Relaxed point defects in CaSnZnS4 (Fdd2)

Each is one defect in a periodic cell, named by the atoms that it adds and removes. Nearby atoms may have rearranged, and its site needn't be the most stable one. Unless it was free, the lattice is the bulk crystal's, which may come from another functional.

One Zn vacancy (Ca16S64Sn16Zn15), relaxed in r2SCAN:
111
Lattice="0 0 -12.5397 -10.168 -10.2368 -12.5397 -10.168 10.2368 -12.5397" pbc="T T T"
Sn -17.753 -1.469 -34.022
S -17.791 0.682 -32.926
S -18.017 -0.279 -29.989
S -15.676 2.585 -29.901
S -14.521 -2.48 -29.734
Ca -15.299 -5.008 -28.234
Zn -12.736 -2.246 -28.201
Ca -15.278 4.997 -28.242
Sn -17.877 -1.977 -28.121
Sn -12.694 1.468 -27.737
S -12.768 -4.233 -26.88
S -12.734 5.745 -26.741
S -16.026 -2.457 -26.65
S -12.679 -0.655 -26.578
S -14.486 2.6 -26.596
S -17.751 0.697 -26.416
Zn -12.677 3.707 -25.538
Zn -12.707 -7.409 -25.104
Ca -15.241 0.03 -25.089
Ca -10.163 0.032 -25.059
Sn -12.747 7.471 -25.107
Sn -12.731 -3.669 -24.561
S -17.759 -0.796 -23.759
S -12.65 0.599 -23.597
S -9.426 -7.689 -23.537
S -12.735 -5.817 -23.452
S -10.912 -2.561 -23.452
S -14.53 -2.524 -23.466
S -16.007 2.571 -23.497
S -9.406 2.574 -23.461
S -10.951 7.719 -23.514
S -12.655 4.361 -23.345
Zn -12.704 -1.428 -22.383
Zn -17.81 2.306 -21.993
Sn -12.63 2.349 -21.996
Ca -15.277 5.068 -21.952
Ca -10.117 5.163 -21.951
Ca -10.216 -5.186 -21.922
Ca -15.249 -5.088 -21.902
Sn -7.662 -2.353 -21.923
S -12.69 5.941 -20.636
S -7.717 -6.08 -20.527
S -10.925 -7.717 -20.357
S -12.741 -4.513 -20.427
S -14.428 2.598 -20.419
S -10.873 2.588 -20.355
S -7.589 4.575 -20.405
S -9.439 7.646 -20.405
S -9.457 -2.602 -20.329
S -15.979 -2.544 -20.265
S -12.701 -0.771 -20.191
S -7.583 0.796 -20.177
Zn -12.704 -6.565 -19.251
Zn -7.641 6.611 -19.22
Ca -15.197 0.184 -18.895
Zn -7.714 -3.029 -18.785
Sn -12.741 -2.765 -18.809
Ca -5.093 -0.097 -18.792
Ca -10.14 -0.003 -18.814
Zn -12.673 2.827 -18.821
Sn -7.59 2.808 -18.819
Sn -7.51 -6.901 -18.263
Sn -12.721 6.538 -18.327
S -7.622 -0.992 -17.499
S -12.662 0.848 -17.504
S -7.868 -4.716 -17.207
S -4.395 -2.613 -17.226
S -10.951 -2.508 -17.209
S -9.381 2.574 -17.233
S -5.827 2.618 -17.185
S -12.625 4.423 -17.179
S -10.955 7.74 -17.212
S -8.959 -8.79 -17.119
S -12.552 -5.91 -17.064
S -7.672 6.229 -16.979
Zn -7.621 2.355 -15.655
Ca -10.195 5.185 -15.669
Ca -10.203 -4.913 -15.48
Sn -7.621 -1.446 -15.163
S -7.649 4.339 -14.361
S -7.628 -5.725 -14.161
S -10.917 -7.638 -14.133
S -7.632 0.706 -14.059
S -10.877 2.604 -14.105
S -4.338 2.623 -14.11
S -5.841 -2.596 -14.041
S -9.432 -2.541 -14.014
S -9.46 7.746 -14.023
S -2.609 -0.76 -13.932
Zn -7.618 -3.718 -12.937
Ca -10.127 -10.194 -12.557
Sn -7.617 -7.533 -12.608
Ca -5.145 0.026 -12.532
Zn -7.617 7.489 -12.521
Sn -7.618 3.713 -12.059
S -2.583 0.851 -11.247
S -4.364 -2.564 -10.952
S -7.656 -0.601 -11
S -5.818 2.562 -10.961
S -7.596 5.848 -10.922
S -7.67 -4.364 -10.73
Zn -7.609 1.458 -9.837
Zn -2.576 -2.348 -9.428
Sn -2.605 1.449 -8.94
S -5.896 -2.682 -7.775
S -2.667 -0.712 -7.832
S -4.363 2.598 -7.773
Ca -0.176 -0.165 -6.48
S -2.604 0.591 -4.792
Zn -2.616 -1.444 -3.58
Sn -2.563 2.328 -3.165
